Relaxed structures: In0.5625Ga0.4375As/In0.5Al0.4375Ga0.0625As on In0.375Al0.625As(001)

Each layer is strained to the substrate's lattice, and an alloy is one quasirandom cell.

Bulk In0.5Al0.4375Ga0.0625As, strained in its (001) plane (7 Al, 16 As, 1 Ga and 8 In atoms), relaxed in r2SCAN+rVV10:
32
Lattice="8.235 0 0 0 8.235 0 0 0 11.831" pbc="T T T"
Al 0.03 4.15 0.682
Al 4.088 4.147 0.687
In 0.036 8.2 0.686
Al 4.088 8.204 0.692
As 6.177 4.119 1.989
As 6.071 0.003 2.102
As 2.06 4.232 2.101
As 2.174 8.13 2.214
In 2.096 2.097 3.643
In 6.139 2.098 3.645
Al 2.092 6.144 3.643
In 6.14 6.141 3.644
As 0.107 6.174 5.058
As 8.234 2.056 5.178
As 4.004 6.064 5.174
As 4.118 2.165 5.294
In 0.038 4.155 6.709
Al 4.084 4.153 6.708
In 0.039 8.193 6.709
In 4.081 8.196 6.708
As 6.073 4.224 8.135
As 2.172 4.12 8.249
As 6.177 8.128 8.249
As 2.06 0.001 8.364
Al 2.092 2.092 9.67
In 6.14 2.093 9.668
Al 2.086 6.146 9.662
Ga 6.138 6.14 9.66
As 8.233 6.065 10.984
As 0.107 2.166 11.091
As 4.11 6.173 11.095
As 4.004 2.058 11.202

A superlattice of the two layers (11 Al, 48 As, 12 Ga and 25 In atoms), relaxed in r2SCAN:
96
Lattice="8.235 0 0 0 8.235 0 0 0 35.6514" pbc="T T T"
In 8.227 4.154 0.747
Ga 4.117 4.159 0.806
In 4.12 8.201 0.817
In 8.226 8.191 0.81
As 2.135 4.203 2.239
As 6.096 4.141 2.279
As 2.053 8.141 2.398
As 6.175 8.228 2.439
Ga 6.163 2.121 3.736
Ga 6.163 6.128 3.749
In 2.069 2.11 3.799
Ga 2.069 6.116 3.757
As 4.121 6.087 5.138
As 8.228 6.076 5.121
As 4.241 2.157 5.248
As 8.111 2.164 5.23
Ga 4.159 4.16 6.655
Ga 8.193 4.158 6.652
In 4.158 8.203 6.672
In 8.188 8.203 6.675
As 2.06 4.125 7.975
As 6.175 4.225 8.102
As 2.066 0.012 8.192
As 6.162 8.134 8.317
In 2.083 2.136 9.684
In 6.161 2.123 9.691
In 2.082 6.118 9.678
Ga 6.166 6.116 9.681
As 8.131 6.142 11.12
As 0.005 2.075 11.242
As 4.233 6.065 11.197
As 4.122 2.175 11.321
In 4.162 8.2 12.733
In 8.186 8.188 12.744
In 8.195 4.15 12.789
Ga 4.168 4.16 12.75
As 2.177 4.233 14.175
As 6.065 4.115 14.32
As 2.061 8.114 14.265
As 6.169 0.009 14.41
In 2.095 2.084 15.664
Ga 2.103 6.143 15.699
Ga 6.14 6.153 15.726
Ga 6.13 2.088 15.763
As 0.011 6.065 17.035
As 8.168 2.161 17.137
As 4.113 6.177 17.158
As 4.173 2.051 17.26
Al 0.003 4.146 18.559
Al 4.116 4.143 18.57
In 0.01 8.199 18.567
Al 4.116 8.202 18.584
As 6.178 4.143 19.905
As 2.059 4.208 19.953
As 6.073 8.217 20.023
As 2.17 8.143 20.072
In 2.093 2.094 21.528
In 6.138 2.099 21.534
Al 2.092 6.139 21.493
In 6.141 6.141 21.577
As 0.128 6.169 22.948
As 0 2.054 23.068
As 3.982 6.059 23.064
As 4.114 2.164 23.184
In 0.044 4.151 24.602
Al 4.078 4.151 24.601
In 0.045 8.19 24.6
In 4.076 8.194 24.597
As 6.073 4.225 26.025
As 2.172 4.118 26.148
As 6.177 8.125 26.138
As 2.061 0 26.261
Al 2.089 2.09 27.565
In 6.14 2.091 27.562
Al 2.085 6.145 27.559
Ga 6.139 6.139 27.556
As 0 6.064 28.885
As 0.109 2.164 28.989
As 4.107 6.17 28.992
As 4 2.058 29.096
Al 0.035 4.147 30.413
Al 4.084 4.144 30.417
In 0.045 8.2 30.42
Al 4.084 8.203 30.415
As 6.176 4.11 31.708
As 6.068 0.013 31.815
As 2.062 4.236 31.846
As 2.183 8.122 31.956
In 6.137 6.145 33.34
In 2.099 2.093 33.38
In 6.13 2.097 33.377
Al 2.099 6.145 33.405
As 0.077 6.191 34.78
As 8.23 2.038 34.902
As 4.046 6.075 34.919
As 4.116 2.165 35.041
